Relaxed surfaces of MnP4O11 (P21/c)

Miller indices refer to the conventional cell with roughly a = 8.3 Å, b = 12.5 Å, c = 11.4 Å, beta = 131.3°. A slab's termination, or an adsorbate's site, needn't be the most stable one. Unless it was free, the lattice is the bulk crystal's, which may come from another functional.

A (10-1) slab (8 Mn, 88 O and 32 P atoms), relaxed in r2SCAN+U:
128
Lattice="8.6048 0 0 0 12.5006 0 0 0 31.2848" pbc="T T F"
O 2.167 11.059 7.044
O 1.688 6.649 7.461
O 0.575 2.652 8.139
P 2.259 10.406 8.324
O 7.229 8.552 8.409
O 3.269 9.189 8.393
P 7.954 9.804 8.576
O 0.869 9.594 8.724
O 7.426 11.154 8.709
P 1.476 6.253 8.842
O 4.762 7.254 8.937
O 2.39 1.147 9.057
O 2.321 4.911 9.2
O 4.616 0.047 9.346
P 0.96 1.894 9.318
O 0.138 6.15 9.5
Mn 6.745 6.606 9.469
P 3.649 8.058 9.45
O 2.484 11.208 9.632
O 2.335 7.326 9.83
P 3.252 0.153 9.932
Mn 6.627 0.49 9.86
O 0.051 0.92 10.003
O 6.178 2.482 10.197
O 3.867 3.349 10.303
O 5.782 5.013 10.342
O 1.447 2.943 10.534
P 2.483 4.097 10.532
P 5.395 3.628 10.68
O 4.025 8.907 10.712
O 6.811 7.711 11.247
O 3.064 0.384 11.382
O 2.474 4.915 11.744
O 6.347 12.062 11.721
O 5.338 3.502 12.31
P 3.835 8.89 12.325
P 6.71 8.406 12.529
O 7.84 9.51 12.601
O 3.08 10.089 12.698
O 3.482 7.534 12.77
O 5.393 9.205 12.751
O 0.67 11.513 13.064
P 6.134 12.442 13.136
O 7.024 5.096 13.2
Mn 2.763 12.124 13.33
O 7.045 1.266 13.381
O 0.496 6.448 13.5
P 5.688 4.351 13.568
P 8.266 10.64 13.644
O 4.811 0.137 13.748
Mn 2.556 5.847 13.703
O 6.841 7.528 13.808
O 4.64 5.213 14.095
P 7.785 6.219 14.122
O 6.925 11.346 14.059
O 1.866 1.283 14.365
O 8.526 2.927 14.401
O 2.215 3.849 14.378
O 6.096 3.228 14.625
P 7.224 2.112 14.691
P 1.483 2.644 14.771
O 0.07 9.8 14.88
O 2.826 11.139 15.348
O 7.575 5.88 15.54
O 2.446 6.618 15.743
O 7.194 1.359 15.933
O 1.346 2.699 16.401
P 8.538 9.854 16.51
P 2.797 10.386 16.591
O 3.924 9.27 16.656
O 7.806 8.649 16.902
O 1.494 9.571 16.881
O 8.154 11.215 16.917
O 3.095 1.152 17.222
P 2.235 6.279 17.16
O 5.381 7.286 17.188
O 3.179 4.971 17.475
O 5.209 12.361 17.534
P 1.755 1.858 17.637
Mn 7.464 6.651 17.579
P 4.333 8.147 17.714
O 0.92 6.051 17.783
O 2.975 11.233 17.9
Mn 7.257 0.374 17.952
P 3.887 0.056 18.145
O 2.996 7.403 18.082
O 0.745 0.986 18.216
O 4.627 3.293 18.531
O 6.539 4.964 18.511
O 6.94 2.408 18.583
O 2.181 2.988 18.681
P 3.31 4.092 18.753
P 6.185 3.608 18.957
O 4.682 8.997 18.972
O 7.547 7.584 19.537
O 3.674 0.436 19.56
O 6.956 12.114 19.9
O 3.209 4.786 20.036
O 5.995 3.592 20.57
P 4.626 8.871 20.601
P 7.538 8.402 20.75
O 8.574 9.556 20.748
O 4.238 7.485 20.94
O 6.154 9.149 20.979
O 3.842 10.016 21.086
O 1.365 11.578 21.28
Mn 3.394 12.009 21.422
P 6.769 12.346 21.35
O 7.685 5.173 21.45
O 7.536 1.29 21.649
P 6.372 4.44 21.831
Mn 3.276 5.893 21.813
O 1.278 6.349 21.781
O 5.405 12.451 21.936
P 0.456 10.605 21.965
O 7.7 7.588 22.081
O 7.631 11.351 22.225
O 5.259 5.244 22.344
P 8.545 6.245 22.439
O 2.596 1.347 22.572
O 0.548 2.905 22.554
P 2.068 2.696 22.705
O 6.753 3.31 22.888
O 2.791 3.949 22.875
P 7.764 2.093 22.957
O 0.841 9.846 23.143
O 8.333 5.85 23.82
O 7.857 1.44 24.237

A (001) slab (8 Mn, 88 O and 32 P atoms), relaxed in r2SCAN+U:
128
Lattice="8.2843 0 0 0 12.5006 0 0 0 31.8618" pbc="T T F"
O 6.353 7.549 6.882
O 5.731 12.294 7.35
O 4.614 9.068 8.044
O 4.571 3.414 8.079
P 6.036 8.227 8.11
P 3.128 8.925 8.423
O 2.438 10.206 8.43
O 6.997 9.445 8.45
P 5.287 0.08 8.7
O 2.617 7.598 8.731
O 3.878 0.288 9.14
P 4.732 4.181 9.301
O 6.175 4.955 9.287
O 6.196 1.266 9.364
O 5.812 7.449 9.439
O 0.065 11.326 9.399
P 7.136 10.535 9.599
Mn 2.01 12.149 9.567
O 8.115 6.468 9.675
O 5.796 11.303 9.695
O 3.732 5.158 9.824
Mn 1.788 5.756 9.886
O 1.115 3.79 10.035
P 6.709 6.203 10.091
O 1.072 1.249 10.46
O 4.996 3.146 10.588
P 5.998 1.971 10.756
P 0.668 2.626 10.814
O 7.14 9.622 10.876
O 7.369 2.723 10.998
O 2.505 11.15 11.357
O 6.316 6.165 11.515
O 5.647 1.042 11.831
O 1.978 6.546 11.815
O 1.156 2.918 12.351
O 0.771 9.619 12.438
P 7.435 9.861 12.452
P 2.073 10.452 12.569
O 7.164 11.259 12.822
O 3.148 9.341 12.92
P 1.532 6.225 13.186
O 6.862 8.713 13.159
O 0.155 5.836 13.528
O 2.458 1.252 13.628
Mn 6.468 6.646 13.576
P 1.11 2.06 13.655
Mn 6.205 0.384 13.837
O 2.541 5.075 13.752
O 1.866 11.323 13.845
O 8.205 1.249 13.86
O 4.47 7.444 13.917
O 1.932 7.491 14.134
P 3.291 8.274 14.088
O 4.246 12.075 14.122
O 5.63 2.395 14.224
P 2.874 12.443 14.517
O 5.599 4.96 14.576
O 1.281 3.155 14.794
P 5.256 3.59 14.981
P 2.348 4.297 15.106
O 3.657 3.475 15.269
O 3.228 9.178 15.355
O 7.075 7.382 15.625
O 2.433 0.137 15.907
O 6.582 12.362 15.955
O 1.939 5.119 16.234
O 5.788 3.324 16.503
O 5.359 9.028 16.592
P 6.667 8.205 16.753
P 3.759 8.91 16.877
O 7.735 9.348 17.065
P 6.142 0.057 17.345
O 3.417 7.539 17.279
O 3.382 10.103 17.636
O 4.769 0.425 17.74
O 7.085 5.012 17.721
P 5.727 4.229 17.769
O 4.547 5.059 17.941
O 7.15 1.176 18.016
O 0.81 11.253 18
Mn 2.811 12.116 18.024
O 6.477 7.428 18.108
P 7.906 10.441 18.205
O 6.557 11.248 18.234
Mn 2.55 5.854 18.282
O 0.578 6.666 18.329
O 2.163 3.786 18.7
P 7.486 6.277 18.671
O 5.871 3.162 18.938
O 1.853 1.24 19.04
P 6.947 2.052 19.29
P 1.585 2.64 19.407
O 8.249 2.887 19.413
O 7.862 9.582 19.509
O 7.04 5.954 20.041
O 3.375 11.458 20.028
O 2.703 6.34 20.341
O 6.519 1.359 20.506
O 1.649 9.782 20.862
O 1.874 2.88 20.984
P 0.066 9.874 21.046
P 3.022 10.53 21.104
O 4.021 9.353 21.272
O 7.943 11.249 21.401
P 2.311 6.298 21.765
O 7.907 8.708 21.824
Mn 7.231 6.744 21.972
O 5.288 7.344 22.037
O 3.224 1.199 22.159
O 0.904 6.031 22.181
Mn 7.012 0.353 22.294
P 1.885 1.967 22.26
O 3.208 5.05 22.413
O 0.673 1.173 22.464
O 2.825 11.237 22.495
O 2.844 7.543 22.574
P 4.286 8.319 22.56
O 5.143 12.216 22.718
O 6.408 4.901 23.124
P 3.733 12.424 23.157
O 6.591 2.295 23.437
O 2.026 3.057 23.409
P 5.899 3.574 23.435
P 2.99 4.274 23.744
O 4.411 3.431 23.804
O 4.446 9.087 23.781
O 3.289 0.213 24.506
O 2.679 4.954 24.972
